Relaxed structures: Cmce Ga(111) on F-43m BeS(110)

4 cells of Ga(111) on 6 of BeS(110), with [1-10] along [1-1-1]; the film is strained by +1.0% and −4.1% in the plane and +1.5% along its normal. The learned potential PET-MAD placed the film on the substrate, for up to three pairs of terminations. DFT then relaxed up to 6 Å on each side of the interface, with the rest of the substrate held and the rest of the film rigid, and the same atoms of each slab alone.

The interface (Be66Ga64S66), relaxed in r2SCAN+rVV10:
196
Lattice="6.8798 4.8647 0 -6.8798 9.7294 0 0 0 43.2" pbc="T T F"
S -1.723 3.59 6.742
S 1.717 3.59 6.742
S -5.162 8.455 6.742
S -1.723 8.455 6.742
S 1.717 8.455 6.742
S -1.723 13.319 6.742
Be -0.002 4.526 7.234
Be 3.438 4.526 7.234
Be -3.442 9.39 7.234
Be -0.002 9.39 7.234
Be 3.438 9.39 7.234
Be -0.002 14.255 7.234
Be -1.718 2.434 8.492
Be 1.722 2.434 8.492
Be -5.158 7.299 8.492
Be -1.718 7.299 8.492
Be 1.722 7.299 8.492
Be -1.718 12.164 8.492
S 0.002 1.22 8.55
S -3.438 6.085 8.55
S 0.002 6.085 8.55
S 3.441 6.085 8.55
S -3.438 10.949 8.55
S 0.002 10.949 8.55
S -1.72 3.641 10.248
S 1.72 3.641 10.248
S -5.159 8.506 10.248
S -1.72 8.506 10.248
S 1.72 8.506 10.248
S -1.72 13.371 10.248
Be 0.001 4.861 10.279
Be 3.441 4.861 10.279
Be -3.439 9.726 10.279
Be 0.001 9.726 10.279
Be 3.441 9.726 10.279
Be 0.001 14.591 10.279
S 0 1.216 11.972
Be -1.72 2.432 11.972
Be 1.72 2.432 11.972
S -3.44 6.081 11.972
S 0 6.081 11.972
S 3.44 6.081 11.972
Be -5.16 7.297 11.972
Be -1.72 7.297 11.972
Be 1.72 7.297 11.972
S -3.44 10.946 11.972
S 0 10.946 11.972
Be -1.72 12.162 11.972
Be 0 0 13.692
S -1.72 3.648 13.692
S 1.72 3.649 13.692
S 5.16 3.649 13.692
Be -3.44 4.865 13.692
Be 0 4.865 13.692
Be 3.44 4.865 13.692
S -5.16 8.513 13.692
S -1.72 8.513 13.692
S 1.72 8.513 13.692
Be -3.44 9.729 13.692
Be 0 9.729 13.692
S 0 1.216 15.412
Be -1.72 2.432 15.412
Be 1.72 2.432 15.412
S -3.44 6.081 15.412
S 0 6.081 15.412
S 3.44 6.081 15.412
Be -5.16 7.297 15.412
Be -1.72 7.297 15.412
Be 1.72 7.297 15.412
S -3.44 10.946 15.412
S 0 10.946 15.412
Be -1.72 12.162 15.412
Be 0 0 17.132
S -1.72 3.648 17.132
S 1.72 3.649 17.132
S 5.16 3.648 17.132
Be -3.44 4.865 17.132
Be 0 4.865 17.132
Be 3.44 4.865 17.132
S -5.16 8.513 17.132
S -1.72 8.513 17.132
S 1.72 8.513 17.132
Be -3.44 9.729 17.132
Be 0 9.729 17.132
S 0 1.216 18.852
Be -1.72 2.432 18.852
Be 1.72 2.432 18.852
S -3.44 6.081 18.852
S 0 6.081 18.852
S 3.44 6.081 18.852
Be -5.16 7.297 18.852
Be -1.72 7.297 18.852
Be 1.72 7.297 18.852
S -3.44 10.946 18.852
S 0 10.946 18.852
Be -1.72 12.162 18.852
Be -3.429 9.716 20.538
Be 0 14.585 20.541
S -1.721 3.645 20.583
S 1.718 3.65 20.555
S 5.152 3.653 20.567
Be 0.002 4.872 20.58
Be 3.428 4.874 20.556
S -5.154 8.51 20.569
S -1.71 8.505 20.563
S 1.717 8.509 20.58
Be 0.01 9.732 20.569
Be 3.433 9.724 20.566
S 0.003 1.23 22.258
Be 1.721 2.443 22.284
S -3.437 6.087 22.302
S 0.01 6.064 22.313
S 3.413 6.108 22.293
Be -5.163 7.302 22.319
Be -1.691 7.258 22.274
Be 5.153 7.285 22.318
S -3.432 10.963 22.251
S 0.005 10.966 22.274
Be -1.695 12.16 22.296
Be 1.676 7.348 22.367
Be 3.409 4.569 23.618
Be -3.482 9.475 23.617
Be 0.023 14.336 23.625
Be 3.422 9.504 23.761
S -1.715 8.531 23.934
S 1.746 3.534 24.021
S -1.715 3.608 24.048
S 5.167 3.654 24.032
Be 0.079 4.781 23.984
Be 0.005 9.779 23.99
S -5.161 8.483 24.078
S 1.689 8.54 24.092
Ga 0.457 5.779 26.061
Ga -1.886 7.522 26.143
Ga -0.326 10.889 26.055
Ga 4.62 7.758 26.447
Ga -2.743 5.334 26.911
Ga -1.558 13.435 26.856
Ga 2.087 1.545 27.03
Ga 0.371 8.198 27.117
Ga -3.821 8.805 27.097
Ga -0.424 1.366 27.17
Ga 2.754 4.038 27.232
Ga 2.566 6.623 27.475
Ga 1.764 10.327 27.525
Ga -2.229 10.701 27.74
Ga 0.85 12.73 27.692
Ga -0.394 4.212 27.857
Ga -2.002 6.059 29.238
Ga 6.583 4.769 29.311
Ga 3.141 2.416 29.411
Ga 1.495 8.466 29.456
Ga -2.512 8.643 29.65
Ga -0.813 2.471 29.783
Ga 2.608 4.953 29.782
Ga 0.907 11.052 29.907
Ga 3.652 7.298 30.145
Ga -4.91 8.561 30.215
Ga 0.208 4.924 30.318
Ga -1.506 10.975 30.325
Ga -0.355 7.471 30.736
Ga 1.425 1.343 30.797
Ga 4.885 3.831 30.815
Ga 3.297 9.894 30.84
Ga -0.048 3.047 32.317
Ga 3.392 5.48 32.317
Ga -1.768 9.128 32.317
Ga 1.672 11.561 32.317
Ga -0.616 5.612 32.738
Ga 2.824 8.045 32.738
Ga -5.776 9.261 32.738
Ga -2.336 11.693 32.738
Ga 2.169 1.923 33.384
Ga 5.609 4.355 33.384
Ga -2.991 5.571 33.384
Ga 0.449 8.003 33.384
Ga 1.654 4.468 33.729
Ga 5.093 6.9 33.729
Ga -3.506 8.116 33.729
Ga -0.066 10.548 33.729
Ga 0.15 6.144 35.209
Ga 3.589 8.576 35.209
Ga -5.01 9.793 35.209
Ga -1.57 12.225 35.209
Ga 1.43 2.833 35.99
Ga 4.87 5.265 35.99
Ga -3.73 6.481 35.99
Ga -0.29 8.913 35.99
Ga -1.018 2.715 36.198
Ga 2.422 5.147 36.198
Ga -2.738 8.795 36.198
Ga 0.702 11.228 36.198
Ga -1.665 5.183 36.516
Ga 1.774 7.615 36.516
Ga -3.385 11.264 36.516
Ga 0.055 13.696 36.516

The strained slab of Cmce Ga(111) alone (Ga64), relaxed in r2SCAN+rVV10:
64
Lattice="6.8798 4.8647 0 -6.8798 9.7294 0 0 0 24" pbc="T T F"
Ga 1.198 5.425 6.723
Ga -0.491 11.497 6.705
Ga 0.533 7.735 7.585
Ga 2.227 1.706 7.732
Ga 5.605 4.003 7.657
Ga 4.603 7.778 7.725
Ga -3.986 8.996 7.695
Ga 3.118 4.092 7.765
Ga -3.004 5.335 7.792
Ga 1.378 10.151 7.797
Ga -0.232 1.567 7.896
Ga -1.907 7.69 7.885
Ga -0.43 4.572 8.504
Ga -2.129 10.658 8.492
Ga 2.63 6.599 8.648
Ga 0.928 12.68 8.638
Ga 3.141 2.42 10.105
Ga 6.552 4.871 10.098
Ga -2.012 6.106 10.138
Ga 1.384 8.508 10.072
Ga -0.834 2.589 10.462
Ga -2.546 8.664 10.476
Ga 2.611 4.89 10.631
Ga 0.881 10.995 10.628
Ga 3.643 7.348 11.005
Ga -4.951 8.582 11.004
Ga 0.196 4.942 11.085
Ga -1.528 11.012 11.095
Ga 1.403 1.435 11.56
Ga 4.883 3.846 11.58
Ga -0.3 7.523 11.581
Ga 3.152 9.929 11.561
Ga -0.041 3.088 13.089
Ga 3.399 5.521 13.089
Ga -1.761 9.169 13.089
Ga 1.679 11.601 13.089
Ga -0.609 5.653 13.511
Ga 2.831 8.085 13.511
Ga -5.769 9.302 13.511
Ga -2.329 11.734 13.511
Ga 2.176 1.963 14.157
Ga 5.616 4.396 14.157
Ga -2.984 5.612 14.157
Ga 0.456 8.044 14.157
Ga 1.66 4.508 14.501
Ga 5.1 6.941 14.501
Ga -3.5 8.157 14.501
Ga -0.06 10.589 14.501
Ga 0.156 6.185 15.981
Ga 3.596 8.617 15.981
Ga -5.004 9.833 15.981
Ga -1.564 12.266 15.981
Ga 1.436 2.873 16.763
Ga 4.876 5.306 16.763
Ga -3.724 6.522 16.763
Ga -0.284 8.954 16.763
Ga -1.011 2.755 16.971
Ga 2.428 5.188 16.971
Ga -2.731 8.836 16.971
Ga 0.709 11.268 16.971
Ga -1.659 5.224 17.289
Ga 1.781 7.656 17.289
Ga -3.379 11.305 17.289
Ga 0.061 13.737 17.289
